Relaxed structures from a DFT study of these cases:
- a regular Si-Si bond with added F near the interface of Si4O5N2 on Si(001)
- a regular Si-Si bond near the interface of Si4O5N2 on Si(001)

They can include metastable forms and reference structures, such as a clean host or a free molecule. Learned potentials proposed many of the starting structures, and made any amorphous part.

A periodic cell (FH6N22O54Si154, charge +1), relaxed in r2SCAN:
237
Lattice="11.5491 0 0 0 11.5491 0 -0.5436 -0.5228 28.8671" pbc="T T T"
O 10.922 7.29 0.161
O 3.321 11.323 0.315
O 0.41 11.35 0.292
Si 10.315 11.415 0.486
Si 2.212 3.558 0.637
Si 9.306 3.843 0.556
O 5.166 6.024 0.585
Si 4.587 7.535 0.644
Si 4.963 11.252 0.611
Si 5.211 3.284 0.809
Si 9.477 7.446 0.995
Si 2.286 7.584 0.998
Si 1.862 11.35 1.104
Si 9.575 1.788 1.795
O 5.561 8.068 1.84
Si 9.568 9.578 1.947
Si 5.486 5.232 2.024
Si 1.807 5.522 2.005
Si 5.504 1.457 2.118
Si 1.864 1.827 2.211
Si 9.389 5.513 2.219
Si 5.549 9.663 2.273
Si 1.835 9.42 2.36
Si 7.597 1.719 3.247
Si 11.381 1.863 3.376
Si 7.402 5.6 3.406
Si 11.42 5.554 3.407
Si 7.633 9.653 3.373
Si 3.662 5.556 3.489
Si 11.357 9.455 3.493
Si 3.719 1.722 3.613
Si 3.703 9.566 3.724
Si 7.509 3.646 4.722
Si 7.517 7.609 4.683
Si 11.401 11.46 4.743
Si 7.599 -0.067 4.802
Si 11.403 3.694 4.834
Si 11.384 7.495 4.785
Si 3.716 3.682 4.899
Si 3.713 7.51 4.853
Si 3.663 11.447 5.036
Si 9.519 -0.073 6.139
Si 9.439 3.681 6.131
Si 9.435 7.531 6.101
Si 1.689 -0.112 6.235
Si 1.764 3.672 6.219
Si 5.656 3.665 6.208
Si 1.756 7.53 6.171
Si 5.657 7.553 6.159
Si 5.675 11.423 6.213
Si 9.536 9.51 7.421
Si 5.656 5.632 7.534
Si 9.473 5.614 7.489
Si 1.747 9.475 7.515
Si 5.643 9.466 7.535
Si 1.73 1.776 7.602
Si 5.628 1.761 7.59
Si 9.462 1.791 7.566
Si 1.769 5.619 7.555
Si 7.636 9.552 8.788
Si 3.68 1.746 8.915
Si 7.534 1.744 8.944
Si -0.164 5.616 8.909
Si 3.71 5.613 8.915
Si 7.575 5.561 8.882
Si -0.151 9.496 8.885
Si 3.677 9.505 8.873
Si 11.371 1.777 8.951
Si 7.976 7.58 9.974
Si -0.103 7.583 10.237
Si 3.577 7.588 10.232
Si -0.172 -0.161 10.307
Si 3.649 -0.168 10.291
Si 7.529 -0.184 10.325
Si -0.173 3.691 10.29
Si 3.671 3.664 10.261
Si 7.525 3.666 10.289
F 6.635 7.88 11.071
Si 9.441 3.632 11.618
Si 1.761 3.653 11.643
Si 5.578 3.667 11.626
Si 9.595 7.597 11.63
Si 1.753 -0.171 11.696
Si 5.547 -0.183 11.67
Si 9.457 -0.155 11.68
Si 1.728 7.557 11.69
Si 5.13 7.664 11.937
Si 9.46 5.604 12.834
Si 5.468 5.622 12.936
Si 5.552 1.744 13.027
Si 1.725 5.573 12.981
Si 1.728 1.754 13.07
Si 9.431 1.755 13.063
Si 1.756 9.474 13.105
Si 9.41 9.497 13.068
Si 5.479 9.594 13.252
Si 7.495 5.798 14.044
Si -0.249 5.433 14.265
Si 7.467 1.727 14.391
Si 3.625 5.654 14.383
Si -0.203 9.416 14.417
Si -0.203 1.704 14.452
Si 3.651 1.814 14.45
Si 7.512 9.614 14.532
Si 3.595 9.504 14.643
Si 7.307 3.869 15.286
Si -0.154 7.358 15.543
Si 7.5 7.547 15.615
Si -0.22 -0.239 15.826
Si -0.292 3.606 15.848
Si 3.573 3.785 15.799
Si 3.668 -0.053 15.887
Si 3.691 7.476 15.925
Si 7.591 -0.012 16.071
Si 9.042 3.857 16.759
Si 5.599 4.443 16.813
Si 9.462 7.078 16.796
Si 5.749 6.798 16.974
Si 1.641 6.872 16.966
Si 1.681 0.208 17.075
H 1.605 1.703 17.078
Si 1.662 4.362 17.102
Si 5.547 -0.038 17.335
N 9.267 5.422 17.425
Si 9.652 -0.042 17.5
O 8.275 2.746 17.771
O 5.338 10.107 18.22
O 1.325 7.851 18.252
N 5.628 1.346 18.445
O 6.031 3.954 18.353
N 9.751 7.627 18.428
O 10.223 1.114 18.547
O 6.267 6.964 18.522
O 9.447 10.225 18.471
Si 6.883 2.594 18.621
O 1.936 3.697 18.579
Si 9.685 5.998 18.964
Si 1.819 -0.056 19.403
Si 9.363 8.929 19.44
O 11.122 5.438 19.465
N 3.538 -0.107 19.628
O 3.389 8.663 19.565
Si 4.404 9.933 19.568
Si 1.781 8.373 19.711
Si 4.518 1.318 19.813
Si 7.119 7.049 19.907
N 1.02 1.48 19.991
N 7.775 8.655 20.026
Si 10.841 1.318 20.059
O 7.392 2.315 20.119
Si 1.897 3.03 20.064
N 8.467 5.91 20.136
N 1.164 9.987 20.082
N 3.465 2.522 20.587
O 1.341 7.094 20.694
O 7.537 -0.307 20.806
Si 0.428 5.696 20.832
O 10.35 9.017 20.777
O 5.39 9.696 20.825
O 10.569 -0.015 20.923
O 10.12 2.504 20.9
O 1.305 4.29 20.999
H 6.12 6.816 20.95
Si 6.996 9.74 21.082
Si 7.034 1.179 21.248
Si -0.131 10.19 21.205
N 5.353 1.157 21.357
Si 8.999 5.64 21.746
N 10.732 5.865 22.035
H 2.889 0.524 22.104
Si 3.868 1.614 22.093
O 8.602 4.153 22.243
Si 9.235 2.671 22.276
O 7.984 1.644 22.468
O 8.09 6.701 22.561
O 7.309 9.277 22.615
O 0.516 10.379 22.688
Si 7.225 7.821 23.328
O 5.639 7.431 23.368
O 10.174 2.447 23.561
O 3.941 2.055 23.66
H 1.239 4.712 23.741
Si 10.957 6.163 23.723
O 10.802 7.749 24.07
Si 1.005 10.897 24.175
H 7.077 4.383 24.333
N 0.862 5.464 24.304
O 3.227 8.102 24.335
O 2.517 -0.069 24.374
O 9.645 5.535 24.462
O 0.063 0.568 24.642
Si 4.705 7.518 24.686
Si 3.581 1.039 24.923
Si 10.488 1.678 24.944
N 7.837 7.752 24.926
N 0.879 9.49 25.133
N 7.109 4.957 25.164
Si 8.384 6.088 25.32
Si 10.906 8.759 25.342
O 4.92 0.273 25.417
O 4.597 6.034 25.373
O 9.792 9.922 25.421
Si 2.198 8.509 25.544
O 9.208 0.932 25.601
N 5.381 8.624 25.819
O 10.999 2.802 25.973
Si 1.354 5.554 25.958
Si 7.062 8.835 26.038
N 7.278 10.556 26.019
O 3.032 1.947 26.143
Si 5.733 5.151 26.159
O 1.813 7.081 26.213
Si 8.904 11.022 26.233
O 2.481 4.471 26.386
Si 5.941 -0.075 26.645
O 10.879 7.921 26.721
O 2.961 9.383 26.659
N 5.103 3.675 26.782
N 8.872 6.156 26.946
Si 3.41 3.291 27.004
N 0.013 5.263 27.007
Si 4.458 9.108 27.168
O 6.503 1.303 27.292
Si -0.385 3.624 27.344
O 6.294 6.038 27.412
Si 10.463 6.514 27.421
O 7.455 8.386 27.557
O 9.235 11.012 27.826
Si 6.091 2.758 27.91
Si 7.626 6.798 27.944
N 5.11 10.545 27.874
O 0.735 2.832 28.189
O 4.389 7.9 28.223
O 9.907 3.604 28.329
O 7.443 3.453 28.464
H 1.218 7.309 28.513
N 3.205 2.993 28.722

A periodic cell (FH6N22O54Si154, charge +1), relaxed in HSE06:
237
Lattice="11.5491 0 0 0 11.5491 0 -0.5436 -0.5228 28.8671" pbc="T T T"
O 10.914 7.268 0.158
O 0.39 11.327 0.316
O 3.303 11.294 0.335
Si 10.299 11.397 0.506
Si 9.298 3.818 0.563
O 5.157 6.014 0.606
Si 4.942 11.231 0.623
Si 2.198 3.549 0.657
Si 4.575 7.52 0.668
Si 5.183 3.276 0.821
Si 9.471 7.426 0.991
Si 2.275 7.56 1.025
Si 1.845 11.327 1.12
Si 9.563 1.767 1.81
O 5.545 8.053 1.863
Si 5.469 5.22 2.042
Si 1.798 5.504 2.035
Si 9.555 9.554 1.958
Si 5.48 1.442 2.124
Si 1.845 1.805 2.221
Si 9.38 5.495 2.221
Si 5.532 9.646 2.29
Si 1.817 9.399 2.378
Si 7.582 1.694 3.249
Si 11.36 1.827 3.394
Si 11.402 5.533 3.424
Si 7.394 5.578 3.414
Si 7.619 9.628 3.383
Si 3.649 5.54 3.511
Si 11.338 9.426 3.508
Si 3.697 1.699 3.623
Si 3.686 9.546 3.738
Si 7.499 3.617 4.72
Si 7.501 7.586 4.694
Si 11.384 3.664 4.836
Si 11.356 7.473 4.806
Si 11.364 11.421 4.766
Si 7.583 11.46 4.807
Si 3.698 3.658 4.906
Si 3.696 7.493 4.87
Si 3.637 11.427 5.047
Si 9.426 3.652 6.132
Si 9.408 7.505 6.125
Si 1.741 3.646 6.219
Si 5.645 3.633 6.197
Si 1.735 7.51 6.181
Si 5.643 7.529 6.171
Si 1.66 11.411 6.241
Si 5.658 11.403 6.205
Si 9.48 11.415 6.175
Si 5.651 5.59 7.521
Si 9.452 5.579 7.492
Si 1.701 9.456 7.525
Si 5.617 9.457 7.531
Si 9.448 9.455 7.496
Si 5.626 1.735 7.585
Si 1.717 1.751 7.602
Si 9.461 1.758 7.555
Si 1.729 5.591 7.552
Si 3.651 9.488 8.847
Si 3.675 1.717 8.905
Si 7.543 1.712 8.925
Si 7.566 5.537 8.871
Si 3.688 5.567 8.868
Si 11.354 5.615 8.922
Si 7.534 9.465 8.887
Si 11.353 9.475 8.899
Si 11.362 1.763 8.951
Si 3.675 3.635 10.248
Si 7.607 7.495 10.16
Si 3.576 7.554 10.171
Si -0.177 -0.171 10.307
Si 7.54 3.63 10.255
Si -0.174 3.681 10.285
Si -0.187 7.582 10.271
Si 3.643 11.357 10.288
Si 7.541 11.354 10.322
Si 5.579 7.204 11.263
Si 5.567 -0.127 11.645
Si 1.767 3.648 11.629
Si 5.606 3.573 11.589
Si 9.442 3.635 11.611
Si 9.449 7.598 11.639
Si 1.753 -0.167 11.691
Si 9.463 -0.151 11.688
Si 1.732 7.55 11.665
F 5.834 8.4 12.573
Si 5.528 5.523 12.824
Si 9.479 5.603 12.838
Si 5.569 1.743 13.049
Si 1.742 5.575 12.957
Si 1.74 1.76 13.063
Si 9.448 1.767 13.06
Si 1.8 9.472 13.08
Si 9.435 9.511 13.084
Si 5.62 9.919 13.425
Si 7.503 5.804 14.01
Si -0.22 5.443 14.254
Si 3.685 5.684 14.286
Si -0.185 1.719 14.45
Si 3.662 1.837 14.445
Si 7.496 1.756 14.399
Si -0.155 9.425 14.405
Si 3.641 9.523 14.623
Si 7.633 9.739 14.653
Si 7.325 3.902 15.285
Si -0.129 7.37 15.53
Si 7.513 7.574 15.574
Si 3.608 3.838 15.747
Si -0.196 -0.224 15.815
Si -0.271 3.627 15.842
Si 3.698 -0.027 15.881
Si 3.746 7.475 15.87
Si 7.65 0.085 16.141
Si 9.06 3.887 16.756
Si 5.621 4.472 16.802
Si 9.476 7.098 16.77
Si 1.685 6.888 16.928
H 1.637 1.74 17.03
Si 5.789 6.82 16.956
Si 1.704 0.243 17.059
Si 1.698 4.386 17.074
Si 5.57 0.01 17.348
N 9.287 5.453 17.414
Si 9.692 0.004 17.512
O 8.285 2.788 17.773
O 1.401 7.866 18.219
O 5.36 10.155 18.221
O 6.036 3.985 18.343
N 5.634 1.392 18.447
N 9.744 7.667 18.397
O 6.299 7.009 18.501
O 9.468 10.266 18.464
O 10.261 1.153 18.554
Si 6.893 2.633 18.621
O 1.986 3.723 18.551
Si 9.695 6.043 18.95
Si 1.843 -0.019 19.388
Si 9.378 8.966 19.422
O 11.131 5.493 19.455
N 3.558 -0.069 19.618
O 3.422 8.701 19.562
Si 4.427 9.976 19.567
Si 1.817 8.4 19.684
Si 4.532 1.358 19.814
Si 7.14 7.093 19.893
N 1.05 1.517 19.975
Si 1.923 3.07 20.043
N 7.796 8.698 20.023
Si 10.877 1.344 20.066
O 7.403 2.337 20.114
N 8.485 5.956 20.126
N 1.192 10.014 20.05
N 3.479 2.556 20.589
O 1.358 7.133 20.669
O 10.381 9.043 20.743
O 7.551 -0.277 20.836
Si 0.441 5.739 20.817
O 5.41 9.737 20.821
O 10.618 0.004 20.916
O 10.147 2.508 20.923
H 6.131 6.862 20.928
O 1.319 4.332 20.962
Si 7.011 9.768 21.09
Si 7.041 1.212 21.249
Si -0.094 10.202 21.183
N 5.362 1.192 21.352
Si 9.014 5.671 21.736
N 10.748 5.902 22.027
H 2.899 0.543 22.091
Si 3.876 1.635 22.092
O 8.634 4.178 22.218
Si 9.248 2.692 22.284
O 7.981 1.688 22.469
O 8.084 6.714 22.55
O 7.303 9.279 22.615
O 0.548 10.364 22.668
Si 7.215 7.824 23.325
O 5.63 7.435 23.369
O 10.157 2.454 23.584
O 3.951 2.053 23.662
H 1.233 4.719 23.732
Si 10.954 6.172 23.723
O 10.8 7.75 24.088
Si 1.006 10.888 24.163
H 7.073 4.374 24.34
N 0.847 5.456 24.306
O 3.225 8.083 24.344
O 2.506 -0.054 24.364
O 9.631 5.546 24.439
O 0.038 0.545 24.61
Si 4.704 7.507 24.694
Si 3.579 1.038 24.922
Si 10.48 1.658 24.95
N 7.82 7.749 24.924
N 0.881 9.485 25.13
N 7.108 4.95 25.167
Si 8.376 6.09 25.311
O 4.903 0.256 25.425
O 4.607 6.022 25.373
Si 10.909 8.755 25.36
Si 2.193 8.491 25.547
O 9.785 9.904 25.458
O 9.208 0.91 25.613
N 5.37 8.61 25.834
O 11.009 2.761 25.99
Si 1.341 5.538 25.959
Si 7.05 8.826 26.045
N 7.265 10.547 26.036
O 3.037 1.949 26.141
Si 5.736 5.141 26.167
O 1.8 7.065 26.209
Si 8.894 11.008 26.257
O 2.471 4.462 26.388
Si 5.919 -0.092 26.657
O 10.893 7.908 26.732
O 2.952 9.354 26.668
N 5.096 3.673 26.798
N 8.872 6.159 26.932
Si 3.401 3.288 27.012
N -0.003 5.242 27.002
Si 4.447 9.086 27.184
O 6.465 1.288 27.305
Si -0.402 3.606 27.351
O 6.299 6.022 27.42
Si 10.46 6.502 27.42
O 7.449 8.372 27.558
O 9.217 11.003 27.849
Si 6.068 2.743 27.927
Si 7.63 6.788 27.938
N 5.091 10.526 27.886
O 0.707 2.834 28.223
O 4.375 7.889 28.25
O 9.874 3.582 28.311
O 7.42 3.415 28.499
H 1.213 7.266 28.536
N 3.184 2.989 28.728

A periodic cell (FH6N22O54Si154, net moment 1 μB), relaxed in HSE06:
237
Lattice="11.5491 0 0 0 11.5491 0 -0.5436 -0.5228 28.8671" pbc="T T T"
O 10.909 7.276 0.162
O 0.387 11.341 0.322
O 3.298 11.307 0.338
Si 10.295 11.404 0.511
Si 9.29 3.826 0.561
O 5.152 6.023 0.611
Si 4.938 11.24 0.631
Si 2.198 3.556 0.664
Si 4.57 7.529 0.675
Si 5.185 3.285 0.827
Si 9.467 7.433 0.998
Si 2.271 7.573 1.04
Si 1.841 11.341 1.131
Si 9.544 1.777 1.798
O 5.548 8.066 1.86
Si 1.794 5.511 2.044
Si 9.549 9.563 1.965
Si 5.478 1.452 2.128
Si 5.465 5.23 2.05
Si 1.837 1.82 2.236
Si 9.372 5.5 2.222
Si 5.528 9.656 2.3
Si 1.812 9.414 2.391
Si 7.577 1.707 3.255
Si 11.329 1.856 3.381
Si 11.392 5.543 3.429
Si 7.389 5.589 3.423
Si 7.614 9.639 3.395
Si 3.647 5.55 3.52
Si 11.329 9.442 3.518
Si 3.699 1.715 3.63
Si 3.683 9.559 3.749
Si 7.494 3.628 4.731
Si 7.497 7.596 4.708
Si 11.326 11.458 4.748
Si 7.572 -0.074 4.816
Si 11.36 3.677 4.844
Si 11.347 7.481 4.811
Si 3.697 3.67 4.92
Si 3.689 7.504 4.879
Si 3.631 11.444 5.055
Si 9.402 7.519 6.143
Si 1.622 -0.081 6.199
Si 1.725 3.656 6.207
Si 5.649 3.651 6.215
Si 9.408 3.684 6.162
Si 1.724 7.522 6.184
Si 5.637 7.542 6.183
Si 5.652 11.412 6.223
Si 9.464 11.433 6.191
Si 5.67 5.608 7.543
Si 9.425 5.613 7.544
Si 1.639 9.513 7.452
Si 9.427 9.469 7.515
Si 1.72 1.773 7.606
Si 5.627 1.75 7.6
Si 9.455 1.78 7.572
Si 1.731 5.598 7.55
Si 5.603 9.465 7.551
Si 3.568 9.549 8.75
Si 3.697 5.54 8.848
Si 3.679 1.72 8.924
Si 7.54 1.745 8.948
Si 11.365 5.625 8.928
Si 7.523 9.483 8.925
Si 11.349 9.484 8.898
Si 11.367 1.771 8.959
Si 7.544 5.616 8.959
Si 3.02 7.539 9.797
Si -0.166 -0.168 10.312
Si 7.54 -0.167 10.335
Si 3.685 3.645 10.258
Si -0.17 3.689 10.291
Si 7.536 3.669 10.279
Si -0.172 7.586 10.266
Si 7.621 7.569 10.288
Si 3.669 11.342 10.283
F 4.617 8.198 10.964
Si 1.774 3.647 11.634
Si 9.45 3.644 11.623
Si 5.607 3.67 11.618
Si 9.508 7.619 11.647
Si 1.777 -0.182 11.687
Si 5.588 -0.185 11.677
Si 9.476 -0.155 11.694
Si 1.679 7.545 11.691
Si 5.923 7.697 11.871
Si 9.5 5.618 12.842
Si 5.529 5.661 12.865
Si 5.577 1.751 13.02
Si 1.758 5.57 12.97
Si 1.762 1.748 13.059
Si 9.462 1.764 13.063
Si 1.851 9.459 13.088
Si 9.496 9.506 13.1
Si 5.758 9.597 13.263
Si 7.537 5.79 14.043
Si -0.204 5.432 14.263
Si 3.693 5.678 14.321
Si -0.164 1.71 14.447
Si 7.5 1.734 14.387
Si 3.688 1.813 14.439
Si -0.099 9.425 14.414
Si 3.761 9.459 14.548
Si 7.67 9.68 14.623
Si 7.352 3.872 15.29
Si -0.1 7.362 15.534
Si 7.56 7.555 15.602
Si 3.627 3.809 15.75
Si -0.164 -0.229 15.82
Si 3.753 -0.092 15.829
Si -0.249 3.613 15.845
Si 3.759 7.472 15.884
Si 7.664 0.038 16.112
Si 9.085 3.864 16.76
Si 5.641 4.452 16.796
Si 9.511 7.075 16.782
Si 1.708 6.875 16.934
Si 1.765 0.199 17.034
H 1.75 1.699 17.026
Si 5.808 6.802 16.954
Si 1.721 4.37 17.072
Si 5.594 -0.022 17.331
N 9.316 5.428 17.427
Si 9.708 -0.019 17.498
O 8.307 2.767 17.781
O 1.407 7.837 18.237
O 5.373 10.13 18.222
O 6.05 3.959 18.342
N 5.654 1.361 18.443
N 9.777 7.641 18.415
O 6.307 6.981 18.51
O 9.494 10.243 18.463
O 10.266 1.13 18.555
Si 6.909 2.608 18.614
O 1.997 3.715 18.559
Si 9.714 6.018 18.96
Si 1.86 -0.041 19.37
Si 9.401 8.947 19.422
O 11.144 5.462 19.474
N 3.573 -0.091 19.625
O 3.433 8.681 19.574
Si 4.441 9.955 19.564
Si 1.828 8.379 19.693
Si 4.55 1.333 19.807
Si 7.156 7.076 19.891
N 1.064 1.497 19.964
Si 1.937 3.05 20.04
N 7.815 8.68 20.019
Si 10.89 1.326 20.057
O 7.414 2.321 20.113
N 8.498 5.938 20.134
N 1.205 9.996 20.053
N 3.494 2.533 20.586
O 1.371 7.113 20.688
O 7.567 -0.295 20.833
Si 0.457 5.716 20.829
O 10.393 9.032 20.754
O 5.426 9.716 20.819
O 10.633 -0.006 20.92
O 10.164 2.493 20.92
H 6.155 6.853 20.936
O 1.337 4.309 20.977
Si 7.028 9.75 21.081
Si 7.055 1.194 21.244
Si -0.08 10.192 21.183
N 5.377 1.171 21.353
Si 9.024 5.655 21.74
N 10.758 5.885 22.037
H 2.915 0.521 22.093
Si 3.889 1.615 22.085
O 8.646 4.161 22.223
Si 9.262 2.675 22.278
O 7.997 1.669 22.465
O 8.092 6.692 22.564
O 7.319 9.264 22.61
O 0.559 10.361 22.672
Si 7.222 7.813 23.324
O 5.635 7.433 23.371
O 10.169 2.444 23.583
O 3.958 2.044 23.655
H 1.248 4.727 23.738
Si 10.959 6.167 23.728
O 10.802 7.746 24.089
Si 1.011 10.885 24.165
H 7.079 4.372 24.343
N 0.853 5.456 24.315
O 3.227 8.081 24.347
O 2.51 -0.056 24.37
O 9.638 5.542 24.452
O 0.045 0.541 24.62
Si 4.708 7.507 24.696
Si 3.584 1.039 24.921
N 7.822 7.746 24.926
Si 10.486 1.656 24.953
N 0.882 9.482 25.132
N 7.111 4.949 25.17
Si 8.379 6.089 25.316
O 4.907 0.258 25.428
O 4.609 6.022 25.372
Si 10.91 8.753 25.36
O 9.786 9.902 25.454
O 9.211 0.908 25.613
Si 2.196 8.491 25.55
N 5.371 8.611 25.835
O 11.009 2.762 25.994
Si 1.342 5.54 25.967
Si 7.051 8.826 26.045
N 7.266 10.547 26.037
O 3.039 1.954 26.136
Si 5.737 5.141 26.169
O 1.804 7.066 26.217
Si 8.896 11.006 26.257
O 2.472 4.464 26.392
Si 5.92 -0.091 26.663
O 10.893 7.907 26.732
O 2.955 9.36 26.666
N 5.095 3.673 26.797
N 8.871 6.16 26.937
Si 3.402 3.289 27.016
N -0.003 5.245 27.006
Si 4.448 9.089 27.188
O 6.465 1.291 27.308
Si -0.401 3.607 27.356
O 6.299 6.026 27.418
Si 10.459 6.504 27.427
O 7.449 8.374 27.557
O 9.222 10.999 27.847
Si 6.067 2.748 27.93
Si 7.629 6.79 27.944
N 5.09 10.528 27.89
O 0.712 2.838 28.223
O 4.368 7.888 28.247
O 9.876 3.585 28.314
O 7.422 3.43 28.479
H 1.211 7.277 28.548
N 3.185 2.993 28.73

A periodic cell (FH6N22O54Si154, charge -1), relaxed in HSE06:
237
Lattice="11.5491 0 0 0 11.5491 0 -0.5436 -0.5228 28.8671" pbc="T T T"
O 10.911 7.284 0.156
O 0.387 11.347 0.316
O 3.293 11.312 0.332
Si 10.296 11.414 0.518
Si 9.297 3.828 0.569
O 5.139 6.029 0.603
Si 4.933 11.245 0.631
Si 2.193 3.563 0.664
Si 4.564 7.537 0.671
Si 5.177 3.289 0.832
Si 9.472 7.445 0.999
Si 2.267 7.583 1.039
Si 1.839 11.347 1.131
Si 9.56 1.782 1.821
O 5.552 8.074 1.846
Si 5.46 5.24 2.046
Si 1.793 5.521 2.041
Si 9.551 9.573 1.97
Si 5.473 1.456 2.132
Si 1.837 1.825 2.236
Si 9.376 5.511 2.221
Si 5.526 9.662 2.298
Si 1.81 9.422 2.394
Si 7.576 1.711 3.258
Si 11.351 1.853 3.415
Si 7.387 5.602 3.412
Si 11.395 5.555 3.432
Si 7.611 9.647 3.394
Si 3.645 5.559 3.52
Si 11.331 9.451 3.527
Si 3.693 1.718 3.638
Si 3.683 9.563 3.751
Si 7.488 3.642 4.717
Si 7.491 7.605 4.706
Si 7.575 -0.07 4.821
Si 11.347 7.492 4.82
Si 11.356 11.445 4.79
Si 3.695 3.681 4.92
Si 11.369 3.698 4.856
Si 3.691 7.511 4.886
Si 3.635 11.445 5.063
Si 9.398 3.695 6.145
Si 9.396 7.529 6.141
Si 9.468 -0.11 6.196
Si 1.734 3.678 6.23
Si 5.649 3.666 6.205
Si 1.725 7.529 6.194
Si 5.637 7.553 6.191
Si 5.655 11.421 6.228
Si 1.658 11.431 6.261
Si 5.647 5.614 7.544
Si 9.404 5.615 7.527
Si 1.704 9.471 7.542
Si 9.433 9.476 7.518
Si 1.718 1.784 7.612
Si 5.625 1.771 7.588
Si 9.439 1.799 7.559
Si 1.738 5.616 7.574
Si 5.603 9.477 7.561
Si 3.681 1.754 8.91
Si 7.532 1.758 8.944
Si 11.346 1.789 8.941
Si 3.698 5.625 8.899
Si 7.529 5.625 8.947
Si 11.335 5.618 8.907
Si 3.637 9.493 8.885
Si 7.526 9.486 8.921
Si 11.348 9.483 8.909
Si 3.681 3.675 10.248
Si 7.513 -0.155 10.328
Si 3.635 -0.144 10.288
Si 11.336 -0.14 10.295
Si -0.182 3.695 10.291
Si 7.516 3.68 10.277
Si 3.639 7.563 10.253
Si 7.525 7.571 10.287
Si 11.338 7.562 10.253
Si 9.433 3.645 11.619
Si 1.769 3.658 11.632
Si 5.59 3.685 11.629
Si 1.686 7.498 11.63
Si 9.452 7.612 11.634
Si 5.581 7.652 11.606
Si 5.562 -0.154 11.668
Si 9.442 -0.163 11.686
Si 1.699 -0.113 11.666
F 3.505 9.457 11.901
Si 9.482 5.615 12.843
Si 5.539 5.694 12.843
Si 5.566 1.762 13.015
Si 1.736 5.57 12.963
Si 1.969 9.461 12.954
Si 1.726 1.774 13.059
Si 9.442 1.758 13.055
Si 5.628 9.526 13.14
Si 9.493 9.494 13.095
Si 7.515 5.774 14.041
Si -0.219 5.439 14.263
Si 3.69 5.686 14.302
Si -0.045 9.424 14.328
Si 7.482 1.725 14.382
Si 3.668 1.81 14.428
Si -0.191 1.709 14.45
Si 7.585 9.63 14.508
Si 3.734 9.462 14.604
Si 7.34 3.859 15.287
Si -0.113 7.388 15.511
Si 7.543 7.55 15.584
Si 3.613 3.814 15.732
Si -0.18 -0.263 15.787
Si 3.737 -0.083 15.844
Si -0.268 3.614 15.839
Si 3.747 7.466 15.898
Si 7.632 -0.015 16.056
Si 9.072 3.864 16.756
Si 5.628 4.442 16.789
Si 9.501 7.081 16.76
Si 5.797 6.789 16.944
Si 1.688 6.87 16.919
Si 1.734 0.208 17.016
H 1.698 1.707 17.031
Si 1.705 4.372 17.056
Si 5.584 -0.024 17.317
N 9.298 5.432 17.419
Si 9.695 -0.035 17.462
O 8.304 2.77 17.792
O 1.388 7.826 18.235
O 5.366 10.131 18.221
O 6.034 3.951 18.342
N 5.657 1.351 18.446
N 9.765 7.643 18.405
O 10.251 1.115 18.536
O 6.298 6.972 18.506
O 9.476 10.245 18.457
Si 6.902 2.607 18.61
O 1.985 3.72 18.551
Si 9.702 6.022 18.945
Si 1.846 -0.041 19.347
Si 9.39 8.948 19.408
O 11.129 5.462 19.471
N 3.559 -0.092 19.621
O 3.421 8.68 19.571
Si 4.429 9.954 19.554
Si 1.816 8.377 19.68
Si 4.541 1.329 19.795
Si 7.147 7.076 19.879
Si 10.874 1.321 20.033
N 1.049 1.498 19.954
Si 1.923 3.049 20.025
N 7.805 8.679 20.014
N 1.194 9.996 20.043
O 7.4 2.328 20.118
N 8.492 5.942 20.13
N 3.482 2.531 20.576
O 1.362 7.114 20.687
O 10.38 9.033 20.747
O 7.555 -0.295 20.837
Si 0.449 5.717 20.817
O 5.412 9.715 20.816
O 10.623 -0.005 20.914
O 10.148 2.486 20.906
H 6.155 6.855 20.934
O 1.327 4.309 20.971
Si 7.014 9.748 21.071
Si 7.041 1.195 21.239
Si -0.09 10.193 21.168
N 5.363 1.168 21.35
Si 9.019 5.654 21.73
N 10.752 5.885 22.034
H 2.896 0.525 22.09
Si 3.873 1.616 22.071
O 8.645 4.161 22.22
Si 9.252 2.671 22.264
O 7.984 1.669 22.463
O 8.09 6.684 22.57
O 7.306 9.26 22.603
O 0.549 10.362 22.664
Si 7.218 7.811 23.316
O 5.631 7.425 23.372
O 3.946 2.046 23.646
O 10.16 2.438 23.573
H 1.272 4.765 23.717
Si 10.952 6.169 23.721
O 10.789 7.75 24.083
Si 1.006 10.885 24.152
H 7.074 4.38 24.344
N 0.848 5.462 24.312
O 3.224 8.078 24.345
O 2.505 -0.056 24.368
O 9.64 5.543 24.459
O 0.041 0.54 24.616
Si 4.706 7.508 24.696
Si 3.579 1.043 24.912
Si 10.482 1.657 24.944
N 7.817 7.751 24.921
N 0.879 9.481 25.122
N 7.11 4.952 25.174
Si 8.377 6.095 25.314
O 4.903 0.262 25.422
O 4.609 6.025 25.38
Si 10.906 8.755 25.354
Si 2.192 8.492 25.546
O 9.783 9.905 25.462
O 9.21 0.91 25.613
N 5.368 8.618 25.831
O 11.008 2.763 25.985
Si 1.34 5.542 25.964
Si 7.048 8.832 26.04
N 7.263 10.553 26.036
O 3.04 1.958 26.131
Si 5.738 5.144 26.175
O 1.805 7.068 26.217
Si 8.893 11.011 26.262
O 2.47 4.466 26.388
Si 5.914 -0.086 26.66
O 10.896 7.908 26.724
O 2.951 9.366 26.657
N 5.095 3.677 26.801
N 8.87 6.168 26.936
Si 3.4 3.292 27.016
N -0.006 5.245 27.001
Si 4.443 9.095 27.184
O 6.459 1.295 27.306
Si -0.405 3.607 27.349
O 6.302 6.028 27.424
Si 10.458 6.508 27.423
O 7.445 8.38 27.552
Si 6.063 2.748 27.939
Si 7.631 6.798 27.946
N 5.084 10.534 27.886
O 9.215 11.01 27.853
O 0.706 2.842 28.221
O 4.361 7.89 28.236
O 9.867 3.583 28.302
O 7.419 3.42 28.496
H 1.21 7.289 28.546
N 3.179 2.995 28.727
